Relaxed structures from a DFT study of SiF3I adsorbed on Si-terminated tetragonal WSi2(112)

They can include metastable forms and reference structures, such as a clean host or a free molecule. Learned potentials proposed many of the starting structures, and made any amorphous part.

A slab (F3ISi61W24), relaxed in rev-vdW-DF2 with the first 48 atoms held:
89
Lattice="12.8777 0 0 -3.2607 9.6582 0 0 0 27.5" pbc="T T F"
Si 3.079 3.092 6
Si 9.518 3.092 6
Si -0.154 6.311 6
Si 6.285 6.311 6
Si 3.051 9.531 6
Si 9.49 9.531 6
Si 5.51 2.3 6.67
Si 11.949 2.3 6.67
Si 2.276 5.519 6.67
Si 8.715 5.519 6.67
Si -0.957 8.739 6.67
Si 5.482 8.739 6.67
W 1.479 1.485 7.322
W 7.918 1.485 7.322
W 4.685 4.705 7.322
W 11.124 4.705 7.322
W 1.451 7.924 7.322
W 7.89 7.924 7.322
Si 3.887 0.671 7.973
Si 10.326 0.671 7.973
Si 0.654 3.89 7.973
Si 7.093 3.89 7.973
Si 3.86 7.109 7.973
Si 10.299 7.109 7.973
Si 3.085 3.098 8.643
Si 9.524 3.098 8.643
Si -0.148 6.317 8.643
Si 6.29 6.317 8.643
Si 3.057 9.537 8.643
Si 9.496 9.537 8.643
W 5.493 2.283 9.294
W 11.932 2.283 9.294
W 2.26 5.503 9.294
W 8.699 5.503 9.294
W -0.973 8.722 9.294
W 5.465 8.722 9.294
Si 1.462 1.468 9.946
Si 7.901 1.468 9.946
Si 4.668 4.688 9.946
Si 11.107 4.688 9.946
Si 1.435 7.907 9.946
Si 7.874 7.907 9.946
Si 3.893 0.676 10.616
Si 10.332 0.676 10.616
Si 0.66 3.896 10.616
Si 7.099 3.896 10.616
Si 3.866 7.115 10.616
Si 10.304 7.115 10.616
W 3.076 3.09 11.269
W 9.517 3.089 11.271
W -0.156 6.309 11.27
W 6.283 6.31 11.27
W 3.05 9.528 11.27
W 9.488 9.529 11.27
Si 5.503 2.301 11.876
Si 11.943 2.299 11.882
Si 2.273 5.517 11.882
Si 8.71 5.519 11.878
Si -0.962 8.738 11.881
Si 5.477 8.737 11.883
Si 1.465 1.458 12.765
Si 7.904 1.454 12.762
Si 4.668 4.676 12.773
Si 11.11 4.675 12.762
Si 1.436 7.895 12.762
Si 7.876 7.896 12.762
W 3.917 0.704 13.177
W 10.356 0.703 13.179
W 0.683 3.924 13.178
W 7.125 3.922 13.172
W 3.889 7.143 13.176
W 10.328 7.143 13.178
Si 3.089 3.06 13.885
Si 9.525 3.052 13.888
Si -0.148 6.276 13.885
Si 6.293 6.27 13.887
Si 3.06 9.49 13.887
Si 9.499 9.493 13.885
Si -0.741 2.224 14.389
Si 5.705 2.217 14.371
Si 8.906 5.439 14.378
Si 2.445 5.456 14.392
Si -0.771 8.666 14.388
Si 5.674 8.656 14.393
I 4.909 5.07 17.325
F 8.064 4.005 17.403
F 6.374 2.117 17.792
Si 6.687 3.641 18.101
F 6.891 3.782 19.665

A slab (F3ISi61W24), relaxed in rev-vdW-DF2 with the first 48 atoms held:
89
Lattice="12.8777 0 0 -3.2607 9.6582 0 0 0 27.5" pbc="T T F"
Si 3.079 3.092 6
Si 9.518 3.092 6
Si -0.154 6.311 6
Si 6.285 6.311 6
Si 3.051 9.531 6
Si 9.49 9.531 6
Si 5.51 2.3 6.67
Si 11.949 2.3 6.67
Si 2.276 5.519 6.67
Si 8.715 5.519 6.67
Si -0.957 8.739 6.67
Si 5.482 8.739 6.67
W 1.479 1.485 7.322
W 7.918 1.485 7.322
W 4.685 4.705 7.322
W 11.124 4.705 7.322
W 1.451 7.924 7.322
W 7.89 7.924 7.322
Si 3.887 0.671 7.973
Si 10.326 0.671 7.973
Si 0.654 3.89 7.973
Si 7.093 3.89 7.973
Si 3.86 7.109 7.973
Si 10.299 7.109 7.973
Si 3.085 3.098 8.643
Si 9.524 3.098 8.643
Si -0.148 6.317 8.643
Si 6.29 6.317 8.643
Si 3.057 9.537 8.643
Si 9.496 9.537 8.643
W 5.493 2.283 9.294
W 11.932 2.283 9.294
W 2.26 5.503 9.294
W 8.699 5.503 9.294
W -0.973 8.722 9.294
W 5.465 8.722 9.294
Si 1.462 1.468 9.946
Si 7.901 1.468 9.946
Si 4.668 4.688 9.946
Si 11.107 4.688 9.946
Si 1.435 7.907 9.946
Si 7.874 7.907 9.946
Si 3.893 0.676 10.616
Si 10.332 0.676 10.616
Si 0.66 3.896 10.616
Si 7.099 3.896 10.616
Si 3.866 7.115 10.616
Si 10.304 7.115 10.616
W 3.077 3.09 11.27
W 9.516 3.09 11.27
W -0.156 6.309 11.27
W 6.283 6.309 11.27
W 3.049 9.528 11.269
W 9.489 9.528 11.271
Si 5.506 2.298 11.882
Si 11.943 2.3 11.877
Si 2.271 5.519 11.881
Si 8.71 5.518 11.883
Si -0.962 8.737 11.882
Si 5.476 8.74 11.876
Si 1.466 1.455 12.762
Si 7.901 1.457 12.773
Si 4.67 4.676 12.762
Si 11.109 4.676 12.761
Si 1.438 7.896 12.765
Si 7.877 7.893 12.762
W 3.917 0.704 13.178
W 10.358 0.703 13.172
W 0.684 3.923 13.178
W 7.123 3.924 13.176
W 3.89 7.143 13.177
W 10.329 7.142 13.179
Si 3.086 3.056 13.885
Si 9.527 3.051 13.887
Si -0.145 6.274 13.885
Si 6.294 6.27 13.887
Si 3.062 9.499 13.885
Si 9.497 9.491 13.888
Si -0.737 2.219 14.378
Si 5.678 2.238 14.392
Si 2.462 5.447 14.388
Si 8.908 5.437 14.393
Si -0.769 8.662 14.389
Si 5.677 8.656 14.371
I 8.143 1.865 17.325
F 11.301 0.815 17.412
F 6.358 8.576 17.786
Si 9.923 0.441 18.103
F 10.12 0.576 19.668

A slab (F3ISi61W24), relaxed in rev-vdW-DF2 with the first 48 atoms held:
89
Lattice="12.8777 0 0 -3.2607 9.6582 0 0 0 27.5" pbc="T T F"
Si 3.079 3.092 6
Si 9.518 3.092 6
Si -0.154 6.311 6
Si 6.285 6.311 6
Si 3.051 9.531 6
Si 9.49 9.531 6
Si 5.51 2.3 6.67
Si 11.949 2.3 6.67
Si 2.276 5.519 6.67
Si 8.715 5.519 6.67
Si -0.957 8.739 6.67
Si 5.482 8.739 6.67
W 1.479 1.485 7.322
W 7.918 1.485 7.322
W 4.685 4.705 7.322
W 11.124 4.705 7.322
W 1.451 7.924 7.322
W 7.89 7.924 7.322
Si 3.887 0.671 7.973
Si 10.326 0.671 7.973
Si 0.654 3.89 7.973
Si 7.093 3.89 7.973
Si 3.86 7.109 7.973
Si 10.299 7.109 7.973
Si 3.085 3.098 8.643
Si 9.524 3.098 8.643
Si -0.148 6.317 8.643
Si 6.29 6.317 8.643
Si 3.057 9.537 8.643
Si 9.496 9.537 8.643
W 5.493 2.283 9.294
W 11.932 2.283 9.294
W 2.26 5.503 9.294
W 8.699 5.503 9.294
W -0.973 8.722 9.294
W 5.465 8.722 9.294
Si 1.462 1.468 9.946
Si 7.901 1.468 9.946
Si 4.668 4.688 9.946
Si 11.107 4.688 9.946
Si 1.435 7.907 9.946
Si 7.874 7.907 9.946
Si 3.893 0.676 10.616
Si 10.332 0.676 10.616
Si 0.66 3.896 10.616
Si 7.099 3.896 10.616
Si 3.866 7.115 10.616
Si 10.304 7.115 10.616
W 3.078 3.089 11.271
W 9.515 3.09 11.269
W -0.156 6.31 11.27
W 6.282 6.309 11.27
W 3.05 9.529 11.27
W 9.489 9.528 11.27
Si 5.505 2.299 11.882
Si 11.942 2.301 11.875
Si 2.271 5.519 11.878
Si 8.712 5.517 11.882
Si -0.962 8.737 11.883
Si 5.477 8.738 11.881
Si 1.466 1.454 12.762
Si 7.904 1.458 12.765
Si 4.671 4.675 12.762
Si 11.107 4.676 12.773
Si 1.437 7.896 12.762
Si 7.875 7.895 12.762
W 3.917 0.703 13.179
W 10.356 0.704 13.177
W 0.686 3.922 13.171
W 7.122 3.924 13.178
W 3.889 7.143 13.178
W 10.329 7.143 13.176
Si 3.086 3.052 13.888
Si 9.528 3.06 13.885
Si -0.146 6.27 13.888
Si 6.291 6.276 13.885
Si 3.06 9.494 13.886
Si 9.499 9.489 13.887
Si -0.734 2.217 14.37
Si 5.698 2.224 14.389
Si 2.468 5.438 14.378
Si 8.884 5.456 14.392
Si -0.764 8.656 14.393
Si 5.669 8.666 14.388
I -1.534 5.068 17.326
F 1.628 4.026 17.407
F -0.048 2.122 17.773
Si 0.252 3.645 18.097
F 0.448 3.773 19.663

A slab (F3ISi61W24), relaxed in rev-vdW-DF2 with the first 48 atoms held:
89
Lattice="12.8777 0 0 -3.2607 9.6582 0 0 0 27.5" pbc="T T F"
Si 3.079 3.092 6
Si 9.518 3.092 6
Si -0.154 6.311 6
Si 6.285 6.311 6
Si 3.051 9.531 6
Si 9.49 9.531 6
Si 5.51 2.3 6.67
Si 11.949 2.3 6.67
Si 2.276 5.519 6.67
Si 8.715 5.519 6.67
Si -0.957 8.739 6.67
Si 5.482 8.739 6.67
W 1.479 1.485 7.322
W 7.918 1.485 7.322
W 4.685 4.705 7.322
W 11.124 4.705 7.322
W 1.451 7.924 7.322
W 7.89 7.924 7.322
Si 3.887 0.671 7.973
Si 10.326 0.671 7.973
Si 0.654 3.89 7.973
Si 7.093 3.89 7.973
Si 3.86 7.109 7.973
Si 10.299 7.109 7.973
Si 3.085 3.098 8.643
Si 9.524 3.098 8.643
Si -0.148 6.317 8.643
Si 6.29 6.317 8.643
Si 3.057 9.537 8.643
Si 9.496 9.537 8.643
W 5.493 2.283 9.294
W 11.932 2.283 9.294
W 2.26 5.503 9.294
W 8.699 5.503 9.294
W -0.973 8.722 9.294
W 5.465 8.722 9.294
Si 1.462 1.468 9.946
Si 7.901 1.468 9.946
Si 4.668 4.688 9.946
Si 11.107 4.688 9.946
Si 1.435 7.907 9.946
Si 7.874 7.907 9.946
Si 3.893 0.676 10.616
Si 10.332 0.676 10.616
Si 0.66 3.896 10.616
Si 7.099 3.896 10.616
Si 3.866 7.115 10.616
Si 10.304 7.115 10.616
W 3.077 3.089 11.27
W 9.516 3.09 11.27
W -0.157 6.309 11.27
W 6.283 6.309 11.271
W 3.049 9.529 11.27
W 9.488 9.528 11.271
Si 5.504 2.3 11.884
Si 11.943 2.3 11.881
Si 2.271 5.519 11.874
Si 8.711 5.517 11.883
Si -0.962 8.738 11.882
Si 5.477 8.739 11.879
Si 1.465 1.456 12.764
Si 7.903 1.456 12.764
Si 4.672 4.674 12.768
Si 11.108 4.676 12.766
Si 1.435 7.895 12.762
Si 7.877 7.894 12.76
W 3.918 0.703 13.179
W 10.356 0.703 13.177
W 0.684 3.923 13.177
W 7.124 3.923 13.176
W 3.889 7.144 13.172
W 10.328 7.143 13.178
Si 3.091 3.053 13.886
Si 9.528 3.055 13.885
Si -0.147 6.273 13.887
Si 6.291 6.272 13.887
Si 3.06 9.488 13.886
Si 9.499 9.492 13.886
Si -0.734 2.219 14.387
Si 5.711 2.21 14.394
Si 2.465 5.443 14.368
Si 8.899 5.444 14.392
Si -0.764 8.659 14.389
Si 5.674 8.658 14.382
I 5.119 4.869 17.305
F 4.004 8.003 17.414
F 2.137 6.279 17.752
Si 3.65 6.612 18.088
F 3.766 6.794 19.656

A slab (F3ISi61W24), relaxed in rev-vdW-DF2 with the first 48 atoms held:
89
Lattice="12.8777 0 0 -3.2607 9.6582 0 0 0 27.5" pbc="T T F"
Si 3.079 3.092 6
Si 9.518 3.092 6
Si -0.154 6.311 6
Si 6.285 6.311 6
Si 3.051 9.531 6
Si 9.49 9.531 6
Si 5.51 2.3 6.67
Si 11.949 2.3 6.67
Si 2.276 5.519 6.67
Si 8.715 5.519 6.67
Si -0.957 8.739 6.67
Si 5.482 8.739 6.67
W 1.479 1.485 7.322
W 7.918 1.485 7.322
W 4.685 4.705 7.322
W 11.124 4.705 7.322
W 1.451 7.924 7.322
W 7.89 7.924 7.322
Si 3.887 0.671 7.973
Si 10.326 0.671 7.973
Si 0.654 3.89 7.973
Si 7.093 3.89 7.973
Si 3.86 7.109 7.973
Si 10.299 7.109 7.973
Si 3.085 3.098 8.643
Si 9.524 3.098 8.643
Si -0.148 6.317 8.643
Si 6.29 6.317 8.643
Si 3.057 9.537 8.643
Si 9.496 9.537 8.643
W 5.493 2.283 9.294
W 11.932 2.283 9.294
W 2.26 5.503 9.294
W 8.699 5.503 9.294
W -0.973 8.722 9.294
W 5.465 8.722 9.294
Si 1.462 1.468 9.946
Si 7.901 1.468 9.946
Si 4.668 4.688 9.946
Si 11.107 4.688 9.946
Si 1.435 7.907 9.946
Si 7.874 7.907 9.946
Si 3.893 0.676 10.616
Si 10.332 0.676 10.616
Si 0.66 3.896 10.616
Si 7.099 3.896 10.616
Si 3.866 7.115 10.616
Si 10.304 7.115 10.616
W 3.077 3.089 11.27
W 9.516 3.09 11.271
W -0.157 6.309 11.269
W 6.284 6.308 11.271
W 3.05 9.529 11.27
W 9.488 9.528 11.27
Si 5.505 2.298 11.883
Si 11.943 2.299 11.881
Si 2.27 5.52 11.875
Si 8.71 5.518 11.882
Si -0.96 8.736 11.882
Si 5.477 8.739 11.877
Si 1.464 1.456 12.762
Si 7.903 1.457 12.761
Si 4.671 4.673 12.762
Si 11.11 4.677 12.765
Si 1.435 7.895 12.773
Si 7.877 7.894 12.762
W 3.917 0.704 13.176
W 10.356 0.704 13.178
W 0.684 3.923 13.177
W 7.123 3.922 13.179
W 3.892 7.142 13.172
W 10.328 7.143 13.178
Si 3.088 3.05 13.887
Si 9.527 3.054 13.886
Si -0.144 6.278 13.885
Si 6.292 6.271 13.888
Si 3.06 9.489 13.888
Si 9.497 9.494 13.885
Si -0.741 2.226 14.388
Si 5.704 2.216 14.393
Si 2.474 5.435 14.37
Si 8.905 5.442 14.389
Si -0.785 8.674 14.392
Si 5.675 8.657 14.377
I 1.685 8.281 17.328
F 4.846 7.235 17.399
F 3.168 5.334 17.775
Si 3.471 6.857 18.094
F 3.673 6.988 19.659
